Relaxed crystal structures

NbPTe3Se (P4/nmm), relaxed in r2SCAN+rVV10:
{"group": "P4/nmm", "origin": 2, "cell": {"a": 3.297, "c": 27.991}, "sites": [["Nb", "2c", 0.25, 0.25, 0.0681], ["P", "2a", 0.75, 0.25, 0], ["Te", "2c", 0.25, 0.25, 0.2282], ["Te", "2c", 0.25, 0.25, 0.3276], ["Te", "2c", 0.25, 0.25, 0.5626], ["Se", "2c", 0.25, 0.25, 0.8822]]}

NbPTe3Se (Cmmm), relaxed in r2SCAN+rVV10:
{"group": "Cmmm", "cell": {"a": 4.767, "b": 35.479, "c": 3.491}, "sites": [["Nb", "4i", 0, 0.0416, 0], ["P", "4h", 0.2622, 0, 0.5], ["Te", "4j", 0, 0.1092, 0.5], ["Te", "4j", 0, 0.2185, 0.5], ["Te", "4j", 0, 0.3348, 0.5], ["Se", "4i", 0, 0.4281, 0]]}

NbPTe3Se (P2), relaxed in r2SCAN+rVV10:
{"group": "P2", "cell": {"a": 7.139, "b": 4.803, "c": 53.873, "beta": 93.03}, "sites": [["P", "2e", 0.25, 0.237, -0.0001], ["P", "2e", 0.2501, 0.7633, 0], ["Nb", "2e", 0.0109, 0.5002, 0.0266], ["Nb", "2e", 0.5104, 0.5001, 0.0266], ["Se", "2e", 0.02, -0.0003, 0.0489], ["Se", "2e", 0.5192, 0.0007, 0.0489], ["Se", "2e", 0.2761, 0.5, 0.0655], ["Se", "2e", 0.7761, 0.5002, 0.0654], ["Nb", "2e", 0.2846, 0, 0.0876], ["Nb", "2e", 0.7848, 0.0001, 0.0874], ["P", "2e", 0.0447, 0.2634, 0.1144], ["P", "2e", 0.0459, 0.7356, 0.1144], ["P", "2e", 0.5464, 0.264, 0.1145], ["P", "2e", 0.5457, 0.7358, 0.1143], ["Nb", "2e", 0.3079, 0.0029, 0.1411], ["Nb", "2e", 0.8068, -0.0053, 0.141], ["Se", "2e", 0.3133, 0.507, 0.1617], ["Se", "2e", 0.8127, 0.491, 0.1627], ["Te", "2e", 0.0724, -0.0789, 0.1849], ["Te", "2e", 0.5823, 0.0666, 0.1857], ["Te", "2e", 1.0233, 0.3305, 0.2245], ["Te", "2e", 0.4566, 0.6498, 0.2211], ["Te", "2e", 0.1704, 0.9558, 0.2609], ["Te", "2e", 0.6711, 0.4345, 0.2616], ["Te", "2e", 0.8902, 0.9463, 0.2978], ["Te", "2e", 0.3898, 0.4466, 0.2981], ["Te", "2e", 1.0208, 0.3317, 0.3349], ["Te", "2e", 0.5213, 0.8354, 0.3349], ["Te", "2e", 0.1532, 0.9445, 0.3716], ["Te", "2e", 0.6534, 0.448, 0.3716], ["Te", "2e", 0.8731, 0.9439, 0.4081], ["Te", "2e", 0.3734, 0.445, 0.4079], ["Te", "2e", 1.0066, 0.3296, 0.4449], ["Te", "2e", 0.5064, 0.8299, 0.4449], ["Te", "2e", 0.1397, 0.9448, 0.4818], ["Te", "2e", 0.6397, 0.4442, 0.4818]]}

NbPSe (R-3m), relaxed in r2SCAN+rVV10:
{"group": "R-3m", "cell": {"a": 3.516, "c": 33.975}, "sites": [["P", "6c", 0, 0, 0.0316], ["Se", "6c", 0, 0, 0.1231], ["Nb", "6c", 0, 0, 0.4085]]}

NbPTe3Se (P1), relaxed in r2SCAN+rVV10:
{"group": "P1", "cell": {"a": 6.009, "b": 7.221, "c": 31.719, "alpha": 93.21, "beta": 88.18, "gamma": 90.98}, "sites": [["P", "1a", 0, 0, 0.0327], ["P", "1a", -0.0008, 0.4993, 0.0324], ["P", "1a", 0.4979, 0.2501, 0.0326], ["P", "1a", 0.4992, 0.7485, 0.0325], ["P", "1a", 0.0133, -0.0179, 0.9647], ["P", "1a", 0.013, 0.4813, 0.9644], ["P", "1a", 0.5129, 0.231, 0.9647], ["P", "1a", 0.5141, 0.7329, 0.9646], ["Se", "1a", -0.0147, 0.0245, 0.1294], ["Se", "1a", -0.0178, 0.5224, 0.1304], ["Se", "1a", 0.4839, 0.2727, 0.1308], ["Se", "1a", 0.4843, 0.7723, 0.1303], ["Se", "1a", 0.0293, -0.0424, 0.8664], ["Se", "1a", 0.0269, 0.4579, 0.8673], ["Se", "1a", 0.5286, 0.2084, 0.8665], ["Se", "1a", 0.5299, 0.7085, 0.8672], ["Nb", "1a", 0.3314, 0.0092, 0.0788], ["Nb", "1a", 0.3283, 0.5094, 0.079], ["Nb", "1a", 0.8275, 0.2603, 0.0786], ["Nb", "1a", 0.8291, 0.7589, 0.0788], ["Nb", "1a", 0.6847, -0.0268, 0.9183], ["Nb", "1a", 0.6815, 0.4709, 0.9186], ["Nb", "1a", 0.1839, 0.2204, 0.9182], ["Nb", "1a", 0.1832, 0.7228, 0.9184], ["Te", "1a", 0.3931, -0.0791, 0.2844], ["Te", "1a", 0.734, 0.0307, 0.2261], ["Te", "1a", 0.0664, 0.7704, 0.2281], ["Te", "1a", 0.3776, 0.4339, 0.3517], ["Te", "1a", 0.7156, 0.5548, 0.2943], ["Te", "1a", 0.0599, 0.2871, 0.294], ["Te", "1a", 0.368, -0.0483, 0.4238], ["Te", "1a", 0.7109, 0.079, 0.3671], ["Te", "1a", 0.0439, 0.7978, 0.367], ["Te", "1a", 0.3553, 0.4694, 0.4968], ["Te", "1a", 0.696, 0.5934, 0.4397], ["Te", "1a", 0.0328, 0.3172, 0.4399], ["Te", "1a", 0.3436, -0.0135, 0.568], ["Te", "1a", 0.6852, 0.1117, 0.5111], ["Te", "1a", 0.0206, 0.8338, 0.5111], ["Te", "1a", 0.332, 0.5046, 0.6425], ["Te", "1a", 0.6705, 0.6286, 0.5845], ["Te", "1a", 0.0125, 0.3528, 0.5844], ["Te", "1a", 0.3218, 0.0215, 0.7096], ["Te", "1a", 0.6595, 0.1473, 0.6536], ["Te", "1a", 0.0009, 0.8677, 0.6538], ["Te", "1a", 0.3038, 0.5447, 0.7797], ["Te", "1a", 0.6523, 0.6656, 0.7271], ["Te", "1a", -0.0186, 0.3821, 0.7272]]}

NbPTe3Se (C2/c), relaxed in r2SCAN+rVV10:
{"group": "I2/a", "cell": {"a": 5.879, "b": 75.951, "c": 8.415, "beta": 90.75}, "sites": [["Se", "4e", 0.75, 0.0061, 0], ["Se", "8f", 0.4167, 0.0061, 0.3336], ["Nb", "4e", 0.75, 0.0217, 0.5], ["Nb", "8f", 0.4156, 0.0217, 0.8329], ["P", "8f", 0.4272, 0.0411, 0.0876], ["P", "8f", 0.0941, 0.0412, 0.421], ["P", "8f", 0.76, 0.0412, 0.7555], ["Nb", "4e", 0.75, 0.0602, 0.5], ["Nb", "8f", 0.4154, 0.0603, 0.8329], ["Se", "4e", 0.75, 0.0771, 0], ["Se", "8f", 0.4159, 0.0748, 0.3349], ["Te", "8f", 0.8922, 0.093, 0.3275], ["Te", "4e", 0.25, 0.0905, 0], ["Te", "4e", 0.25, 0.1131, 0.5], ["Te", "8f", 0.9108, 0.1268, 0.8826], ["Te", "8f", 0.9128, 0.1506, 0.3807], ["Te", "4e", 0.25, 0.1517, 0], ["Te", "4e", 0.25, 0.1754, 0.5], ["Te", "8f", 0.9054, 0.1816, 0.8783], ["Te", "8f", 0.9082, 0.2083, 0.3825], ["Te", "4e", 0.25, 0.2076, 0], ["Te", "4e", 0.25, 0.2354, 0.5], ["Te", "8f", 0.9067, 0.2363, 0.88]]}

NbPTe3Se (P-1), relaxed in r2SCAN+rVV10:
{"group": "P-1", "cell": {"a": 7.104, "b": 7.108, "c": 29.452, "alpha": 90.84, "beta": 90.86, "gamma": 119.68}, "sites": [["Nb", "2i", 0.1756, 0.3425, 0.0859], ["Nb", "2i", 0.1784, 0.8429, 0.0859], ["Nb", "2i", 0.3221, 0.6549, 0.9141], ["Nb", "2i", 0.3227, 0.1564, 0.9142], ["P", "2i", 0.0045, 0.0036, 0.0366], ["P", "2i", 0.0043, 0.5046, 0.0366], ["P", "2i", 0.4948, 0.9944, 0.9634], ["P", "2i", 0.4967, 0.4955, 0.9634], ["Te", "2i", 0.0249, 0.1967, 0.248], ["Te", "2i", 0.0282, 0.5283, 0.3094], ["Te", "2i", 0.0405, 0.8768, 0.3765], ["Te", "2i", 0.0884, 0.9218, 0.5334], ["Te", "2i", 0.2442, 0.7446, 0.4668], ["Te", "2i", 0.296, 0.7957, 0.6236], ["Te", "2i", 0.3034, 0.4743, 0.752], ["Te", "2i", 0.3045, 0.1377, 0.6867], ["Te", "2i", 0.3531, 0.8532, 0.2485], ["Te", "2i", 0.362, 0.1957, 0.3128], ["Te", "2i", 0.3765, 0.5404, 0.3767], ["Te", "2i", 0.4224, 0.5893, 0.5333], ["Se", "2i", 0.0175, 0.015, 0.1408], ["Se", "2i", 0.0174, 0.5173, 0.1415], ["Se", "2i", 0.4803, 0.9803, 0.8592], ["Se", "2i", 0.4851, 0.4828, 0.8592]]}

NbPTe3Se (P1), relaxed in r2SCAN+rVV10:
{"group": "P1", "cell": {"a": 7.149, "b": 4.801, "c": 53.724, "alpha": 90.21, "beta": 92.1, "gamma": 90.09}, "sites": [["P", "1a", 0.25, 0.237, 0], ["P", "1a", 0.2503, 0.762, 0], ["P", "1a", 0.7504, 0.2372, -0.0001], ["P", "1a", 0.7505, 0.7617, -0.0001], ["Nb", "1a", 0.0075, 0.5007, 0.0266], ["Nb", "1a", 0.5078, 0.5004, 0.0266], ["Nb", "1a", 0.9937, 0.4984, 0.9733], ["Nb", "1a", 0.4923, 0.4984, 0.9733], ["Se", "1a", 0.0135, 0.0012, 0.049], ["Se", "1a", 0.514, 0.0019, 0.049], ["Se", "1a", 0.9871, -0.003, 0.9509], ["Se", "1a", 0.4866, -0.0021, 0.951], ["Se", "1a", 0.2684, 0.5023, 0.0655], ["Se", "1a", 0.7685, 0.5021, 0.0656], ["Se", "1a", 0.7319, 0.4964, 0.9345], ["Se", "1a", 0.2327, 0.4972, 0.9343], ["Nb", "1a", 0.2743, 0.0033, 0.0875], ["Nb", "1a", 0.775, 0.0032, 0.0876], ["Nb", "1a", 0.7248, -0.0048, 0.9125], ["Nb", "1a", 0.2278, -0.0034, 0.9124], ["P", "1a", 0.0339, 0.2677, 0.1145], ["P", "1a", 0.0327, 0.7399, 0.1146], ["P", "1a", 0.53, 0.2687, 0.1146], ["P", "1a", 0.5312, 0.7403, 0.1145], ["P", "1a", 0.967, 0.2586, 0.8854], ["P", "1a", 0.9658, 0.7313, 0.8855], ["P", "1a", 0.4708, 0.2602, 0.8853], ["P", "1a", 0.4713, 0.7309, 0.8853], ["Nb", "1a", 0.2882, -0.0006, 0.1415], ["Nb", "1a", 0.7887, 0.0095, 0.1409], ["Nb", "1a", 0.7094, -0.0015, 0.8583], ["Nb", "1a", 0.2127, -0.0086, 0.8594], ["Se", "1a", 0.2993, 0.4959, 0.163], ["Se", "1a", 0.7946, 0.5139, 0.1619], ["Se", "1a", 0.7051, 0.4996, 0.8366], ["Se", "1a", 0.2073, 0.488, 0.8378], ["Te", "1a", 0.0468, 0.9284, 0.1847], ["Te", "1a", 0.552, 0.0717, 0.1862], ["Te", "1a", 0.1631, 0.3364, 0.2219], ["Te", "1a", 0.6892, 0.6769, 0.224], ["Te", "1a", 0.9196, 0.1487, 0.2593], ["Te", "1a", 0.4209, 0.6875, 0.2603], ["Te", "1a", 0.0522, 0.5504, 0.2965], ["Te", "1a", 0.5616, 0.0714, 0.2976], ["Te", "1a", 0.184, 0.1699, 0.3333], ["Te", "1a", 0.687, 0.6789, 0.3339], ["Te", "1a", 0.9015, 0.17, 0.3699], ["Te", "1a", 0.4018, 0.6701, 0.3699], ["Te", "1a", 0.0317, 0.5597, 0.4069], ["Te", "1a", 0.5311, 0.0587, 0.4069], ["Te", "1a", 0.1604, 0.1761, 0.4438], ["Te", "1a", 0.6605, 0.6758, 0.4438], ["Te", "1a", 0.8774, 0.1761, 0.4803], ["Te", "1a", 0.3771, 0.6754, 0.4802], ["Te", "1a", 0.0076, 0.5624, 0.5173], ["Te", "1a", 0.5068, 0.063, 0.5172], ["Te", "1a", 0.1368, 0.1792, 0.5542], ["Te", "1a", 0.6363, 0.6806, 0.5542], ["Te", "1a", 0.8529, 0.1819, 0.5907], ["Te", "1a", 0.3533, 0.6816, 0.5907], ["Te", "1a", 0.983, 0.5716, 0.6274], ["Te", "1a", 0.483, 0.0671, 0.6278], ["Te", "1a", 0.1109, 0.1933, 0.6645], ["Te", "1a", 0.6107, 0.6772, 0.6644], ["Te", "1a", 0.8223, 0.1966, 0.7006], ["Te", "1a", 0.3255, 0.6737, 0.7013], ["Te", "1a", 0.9505, 0.6012, 0.7361], ["Te", "1a", 0.4701, 0.052, 0.7388], ["Te", "1a", 0.0861, 0.2168, 0.7712], ["Te", "1a", 0.5615, 0.6751, 0.7773], ["Te", "1a", 0.9507, 0.9185, 0.815], ["Te", "1a", 0.4413, 0.0696, 0.8144]]}

NbPTe3Se (P-1), relaxed in r2SCAN+rVV10:
{"group": "P-1", "cell": {"a": 8.588, "b": 7.357, "c": 6.61, "alpha": 63.74, "beta": 102.99, "gamma": 112.61}, "sites": [["Nb", "2i", -0.0004, -0.0013, 0.2501], ["Te", "2i", 0.3007, 0.0705, 0.5513], ["Te", "2i", 1.0095, 0.3621, 0.3216], ["Te", "2i", 0.232, -0.1222, 0.1268], ["Se", "2i", 0.214, 0.2704, -0.0694], ["P", "2i", 0.577, 0.5223, 0.636]]}

NbPTe3Se (Cmmm), relaxed in r2SCAN+rVV10:
{"group": "Cmmm", "cell": {"a": 5.057, "b": 38.385, "c": 3.36}, "sites": [["Nb", "4i", 0, 0.0381, 0], ["P", "4h", 0.2704, 0, 0.5], ["Se", "4j", 0, 0.0902, 0.5], ["Te", "4j", 0, 0.2098, 0.5], ["Te", "4j", 0, 0.3243, 0.5], ["Te", "4i", 0, 0.4224, 0]]}

NbPTe3Se (P1), relaxed in r2SCAN+rVV10:
{"group": "P1", "cell": {"a": 5.992, "b": 8.57, "c": 36.889, "alpha": 90.36, "beta": 87.22, "gamma": 89.43}, "sites": [["Se", "1a", 0.25, 0, 0.0124], ["Se", "1a", 0.5828, 0.3328, 0.0125], ["Se", "1a", 0.916, 0.6658, 0.0124], ["Se", "1a", 0.7573, -0.0008, 0.9875], ["Se", "1a", 0.4234, 0.665, 0.9875], ["Se", "1a", 0.0903, 0.332, 0.9874], ["Nb", "1a", 0.5735, 0.8337, 0.0438], ["Nb", "1a", 0.9068, 0.1672, 0.0441], ["Nb", "1a", 0.2399, 0.5001, 0.0441], ["Nb", "1a", 0.4332, 0.1647, 0.9558], ["Nb", "1a", 0.1001, 0.8313, 0.9561], ["Nb", "1a", 0.7664, 0.4977, 0.9559], ["P", "1a", 0.9058, 0.9147, 0.0836], ["P", "1a", 0.2389, 0.2455, 0.084], ["P", "1a", 0.5741, 0.5789, 0.0838], ["P", "1a", 0.5489, 0.0907, 0.0838], ["P", "1a", 0.8836, 0.4239, 0.084], ["P", "1a", 0.2176, 0.7551, 0.0836], ["P", "1a", 0.0992, 0.086, 0.9161], ["P", "1a", 0.7678, 0.7503, 0.9163], ["P", "1a", 0.4342, 0.4192, 0.9159], ["P", "1a", 0.4558, 0.9098, 0.9163], ["P", "1a", 0.1244, 0.5743, 0.9162], ["P", "1a", 0.7895, 0.2409, 0.9159], ["Nb", "1a", 0.5505, 0.8359, 0.1219], ["Nb", "1a", 0.8815, 0.1692, 0.1228], ["Nb", "1a", 0.2178, 0.5025, 0.1227], ["Nb", "1a", 0.4555, 0.1622, 0.8772], ["Nb", "1a", 0.1231, 0.8289, 0.878], ["Nb", "1a", 0.7918, 0.4957, 0.8772], ["Te", "1a", 0.1779, -0.025, 0.1636], ["Te", "1a", 0.5358, 0.3365, 0.1702], ["Te", "1a", 0.8977, 0.6995, 0.1638], ["Te", "1a", 0.7755, 0.9649, 0.8361], ["Te", "1a", 0.4956, 0.6896, 0.8362], ["Te", "1a", 0.1371, 0.328, 0.8297], ["Se", "1a", 0.6654, 0.022, 0.1772], ["Se", "1a", 0.0329, 0.3383, 0.1769], ["Se", "1a", 0.4035, 0.6513, 0.1769], ["Se", "1a", 0.2701, 1.0132, 0.8227], ["Se", "1a", 1.0085, 0.6423, 0.823], ["Se", "1a", 0.6409, 0.327, 0.8231], ["Te", "1a", 0.0484, 0.0749, 0.2608], ["Te", "1a", 0.0547, 0.5785, 0.261], ["Te", "1a", 0.3806, 0.2758, 0.286], ["Te", "1a", 0.3859, 0.7784, 0.2869], ["Te", "1a", 0.7064, 0.0695, 0.3157], ["Te", "1a", 0.7101, 0.5682, 0.3153], ["Te", "1a", 0.0386, 0.316, 0.3658], ["Te", "1a", 0.0378, 0.8167, 0.3659], ["Te", "1a", 0.364, 0.0207, 0.3939], ["Te", "1a", 0.3654, 0.5209, 0.3935], ["Te", "1a", 0.6951, 0.3147, 0.4215], ["Te", "1a", 0.6943, 0.8144, 0.4217], ["Te", "1a", 0.0184, 0.0637, 0.4723], ["Te", "1a", 0.0186, 0.5639, 0.4724], ["Te", "1a", 0.3456, 0.2681, 0.5002], ["Te", "1a", 0.3456, 0.768, 0.5003], ["Te", "1a", 0.6744, 0.0625, 0.5282], ["Te", "1a", 0.6745, 0.5624, 0.5283], ["Te", "1a", -0.0016, 0.3125, 0.579], ["Te", "1a", -0.0021, 0.8125, 0.5791], ["Te", "1a", 0.3265, 0.0174, 0.6069], ["Te", "1a", 0.3267, 0.5175, 0.6068], ["Te", "1a", 0.6548, 0.3117, 0.6347], ["Te", "1a", 0.6545, 0.8115, 0.6349], ["Te", "1a", -0.0153, 0.0634, 0.6849], ["Te", "1a", -0.0164, 0.564, 0.6853], ["Te", "1a", 0.307, 0.2709, 0.7139], ["Te", "1a", 0.3064, 0.7721, 0.7144], ["Te", "1a", 0.6396, 0.0671, 0.7392], ["Te", "1a", 0.6413, 0.5707, 0.7399]]}

NbPTe3Se (P2), relaxed in r2SCAN+rVV10:
{"group": "P2", "cell": {"a": 7.104, "b": 4.828, "c": 54.753, "beta": 95.74}, "sites": [["P", "2e", 0.2499, 0.235, 0], ["P", "2e", 0.2501, 0.7599, 0], ["Nb", "2e", 0.0203, 0.4978, 0.0263], ["Nb", "2e", 0.5202, 0.4971, 0.0263], ["Se", "2e", 0.0371, -0.0027, 0.0483], ["Se", "2e", 0.5371, -0.0024, 0.0483], ["Se", "2e", 0.2999, 0.4974, 0.0647], ["Se", "2e", 0.7999, 0.4975, 0.0647], ["Nb", "2e", 0.3165, -0.0028, 0.0864], ["Nb", "2e", 0.8165, -0.0023, 0.0864], ["P", "2e", 0.0876, 0.2635, 0.1132], ["P", "2e", 0.0864, 0.7303, 0.1129], ["P", "2e", 0.5865, 0.2646, 0.1129], ["P", "2e", 0.5875, 0.7314, 0.1132], ["Nb", "2e", 0.3565, -0.0062, 0.1388], ["Nb", "2e", 0.8565, 0.001, 0.1389], ["Te", "2e", 0.3802, 0.4879, 0.1695], ["Te", "2e", 0.8802, 0.507, 0.1694], ["Se", "2e", 0.1349, -0.0514, 0.1757], ["Se", "2e", 0.6347, 0.0467, 0.1756], ["Te", "2e", 0.0003, 0.273, 0.2352], ["Te", "2e", 0.5002, 0.7722, 0.2355], ["Te", "2e", 0.1343, 0.8541, 0.266], ["Te", "2e", 0.6339, 0.3505, 0.266], ["Te", "2e", 0.8419, 0.8252, 0.3008], ["Te", "2e", 0.3419, 0.3229, 0.3009], ["Te", "2e", -0.0195, 0.2164, 0.3386], ["Te", "2e", 0.4806, 0.7165, 0.3387], ["Te", "2e", 0.1192, 0.8195, 0.3735], ["Te", "2e", 0.6192, 0.3198, 0.3736], ["Te", "2e", 0.8468, 0.8084, 0.4094], ["Te", "2e", 0.3468, 0.3088, 0.4094], ["Te", "2e", -0.0087, 0.194, 0.4459], ["Te", "2e", 0.4914, 0.6941, 0.446], ["Te", "2e", 0.1349, 0.8068, 0.4821], ["Te", "2e", 0.6349, 0.3068, 0.4821]]}

NbPTe3Se (P-1), relaxed in r2SCAN+rVV10:
{"group": "P-1", "cell": {"a": 6.737, "b": 6.781, "c": 29.568, "alpha": 89.26, "beta": 90.58, "gamma": 75.36}, "sites": [["Nb", "2i", 0.1678, 0.3367, 0.4409], ["Nb", "2i", 0.1671, 0.8363, 0.4411], ["Nb", "2i", 0.2654, 0.0535, 0.5894], ["Nb", "2i", 0.2648, 0.5538, 0.5895], ["P", "2i", 0.1101, 0.346, 0.5285], ["P", "2i", 0.1098, 0.8457, 0.5286], ["P", "2i", 0.4437, 0.016, 0.4658], ["P", "2i", 0.4437, 0.5156, 0.4658], ["Te", "2i", 0.0221, 0.2836, 0.9593], ["Te", "2i", 0.0941, 0.8632, 0.9228], ["Te", "2i", 0.1617, 0.4394, 0.8819], ["Te", "2i", 0.1559, 0.3372, 0.2742], ["Te", "2i", 0.1998, 0.9974, 0.8013], ["Te", "2i", 0.2282, 0.9145, 0.2364], ["Te", "2i", 0.2689, 0.5813, 0.7616], ["Te", "2i", 0.2971, 0.4967, 0.1981], ["Te", "2i", 0.3427, 0.1514, 0.7245], ["Te", "2i", 0.3381, 0.0618, 0.1181], ["Te", "2i", 0.4127, 0.6425, 0.0803], ["Te", "2i", 0.4777, 0.2185, 0.0408], ["Se", "2i", 0.0077, 0.1304, 0.3751], ["Se", "2i", 0.009, 0.6307, 0.3758], ["Se", "2i", 0.4766, 0.2632, 0.375], ["Se", "2i", 0.4743, 0.762, 0.375]]}
